Relaxed structures from a DFT study of the gas-phase reaction HfCpCl3 + cyclo[OSiH2OSiH2] → Hf(OSiH2OSiH2(cyclo[CHCHCHCHCH]))Cl3; second reactant: a molecular model of a siloxane ring of two Si, surface modeled: silica

They can include metastable forms and fragments. Learned potentials proposed many of the starting structures.

A free molecule (5 C, 3 Cl, 9 H, 1 Hf, 2 O and 2 Si atoms, singlet), relaxed in ωB97X-D3(BJ):
22
pbc="F F F"
Hf 1.499 -0.936 -1.932
Cl 3.045 -2.382 -2.898
Cl 0.059 -0.462 -3.725
Cl 2.863 0.782 -1.102
O 0.649 -2.054 -0.636
Si -0.299 -2.82 0.461
H 0.381 -4.045 0.93
H -1.604 -3.124 -0.169
O -0.533 -1.804 1.72
Si -0.081 -0.238 1.94
H -0.219 0.069 3.383
H 1.314 -0.035 1.486
C -1.198 0.928 0.958
H -2.217 0.809 1.363
C -1.068 0.669 -0.508
H -1.525 -0.176 -1.029
C -0.37 1.694 -1.075
H -0.136 1.806 -2.135
C -0.038 2.675 -0.046
H 0.539 3.585 -0.218
C -0.567 2.27 1.137
H -0.495 2.791 2.094

The reactants' complex (5 C, 3 Cl, 9 H, 1 Hf, 2 O and 2 Si atoms, singlet), relaxed in ωB97X-D3(BJ):
22
pbc="F F F"
Hf 0.814 0.864 0.064
C -0.771 0.119 -1.693
H -0.775 -0.94 -1.953
C -1.548 0.739 -0.686
H -2.262 0.247 -0.025
C -1.201 2.115 -0.649
H -1.599 2.855 0.045
C -0.216 2.346 -1.641
H 0.276 3.295 -1.846
C 0.059 1.111 -2.279
H 0.801 0.942 -3.059
Cl -0.083 1.403 2.291
Cl 2.452 2.562 0.21
Cl 2.398 -0.709 -0.975
O 0.499 -1.05 1.06
Si -0.45 -1.545 2.397
H -1.872 -1.196 2.24
H 0.127 -1.248 3.714
O -0.115 -3.112 1.918
Si 0.876 -2.669 0.645
H 0.324 -3.059 -0.663
H 2.268 -3.07 0.885
